Relaxed surfaces of ZrSc2 (Cmcm)

Miller indices refer to the conventional cell with roughly a = 9.8 Å, b = 5.7 Å, c = 5.2 Å. A slab's termination, or an adsorbate's site, needn't be the most stable one. Unless it was free, the lattice is the bulk crystal's, which may come from another functional.

A (100) slab (12 Sc and 6 Zr atoms, net moment 4.1 μB), relaxed in r2SCAN:
18
Lattice="5.1113 0 0 0 5.6973 0 0 0 28.222" pbc="T T F"
Sc 1.278 1.583 7.524
Sc 3.833 4.114 7.524
Zr 3.833 0.979 9.189
Zr 1.278 4.719 9.189
Sc 1.278 1.852 10.743
Sc 3.833 3.845 10.743
Sc 3.833 0.978 12.467
Sc 1.278 4.719 12.467
Zr 1.278 1.915 14.111
Zr 3.833 3.782 14.111
Sc 3.833 0.978 15.755
Sc 1.278 4.719 15.755
Sc 1.278 1.852 17.479
Sc 3.833 3.845 17.479
Zr 3.833 0.979 19.033
Zr 1.278 4.719 19.033
Sc 1.278 1.583 20.698
Sc 3.833 4.114 20.698

A (001) slab (8 Sc and 4 Zr atoms, net moment 2.6 μB), relaxed in r2SCAN:
12
Lattice="5.6973 0 0 2.8487 4.981 0 0 0 22.667" pbc="T T F"
Sc 0.952 1.647 7.525
Sc 3.801 3.334 7.525
Zr 3.782 0 7.631
Zr 1.909 0 9.952
Sc 4.717 1.633 10.046
Sc 7.566 3.348 10.046
Sc 0.98 1.633 12.621
Sc 3.829 3.348 12.621
Zr 3.788 0 12.715
Zr 1.915 0 15.036
Sc 4.745 1.647 15.142
Sc 7.594 3.334 15.142

A (311) slab (20 Sc and 10 Zr atoms, net moment 10.7 μB), relaxed in r2SCAN:
30
Lattice="7.6541 0 0 1.2929 7.5749 0 0 0 25.4557" pbc="T T F"
Sc 4.975 4.209 7.606
Sc 2.933 6.818 7.623
Zr 7.073 1.665 7.685
Sc 1.883 3.703 7.959
Sc 7.373 6.364 8.034
Zr 4.105 1.243 8.059
Sc 1.575 1.313 10.008
Sc 7.093 3.851 10.003
Zr 4.94 6.401 9.992
Zr 1.873 5.893 10.385
Sc 6.084 0.849 10.464
Sc 3.962 3.39 10.453
Zr 1.523 3.52 12.494
Sc 7.098 5.993 12.485
Sc 3.678 0.989 12.564
Sc 3.976 5.562 12.892
Sc 0.556 0.558 12.971
Zr 6.131 3.03 12.962
Sc 3.692 3.16 15.003
Sc 1.57 5.702 14.992
Zr 5.781 0.657 15.071
Sc 6.079 5.238 15.447
Zr 2.714 0.15 15.463
Sc 0.561 2.7 15.453
Sc 0.281 0.186 17.422
Zr 3.549 5.308 17.396
Sc 5.771 2.848 17.497
Sc 2.679 2.342 17.85
Zr 8.235 4.885 17.771
Sc 6.014 7.308 17.833

A (110) slab (12 Sc and 6 Zr atoms, net moment 3.3 μB), relaxed in r2SCAN with the first 6 atoms held:
18
Lattice="5.1113 0 0 0 5.7381 0 0 0 28.2185" pbc="T T F"
Sc 3.833 4.803 12.446
Zr 1.278 0.959 12.475
Zr 3.833 1.869 14.067
Sc 1.278 3.764 14.096
Sc 1.278 0.934 15.715
Sc 3.833 4.723 15.773
Sc 3.833 1.826 7.529
Zr 1.278 4.055 7.647
Zr 3.833 4.745 9.137
Sc 1.278 0.968 9.209
Sc 3.833 1.887 10.796
Sc 1.278 3.863 10.772
Sc 3.833 1.853 17.419
Zr 1.278 3.806 17.459
Sc 1.278 0.91 18.957
Zr 3.833 4.668 18.977
Sc 1.278 4.028 20.613
Sc 3.833 1.552 20.658
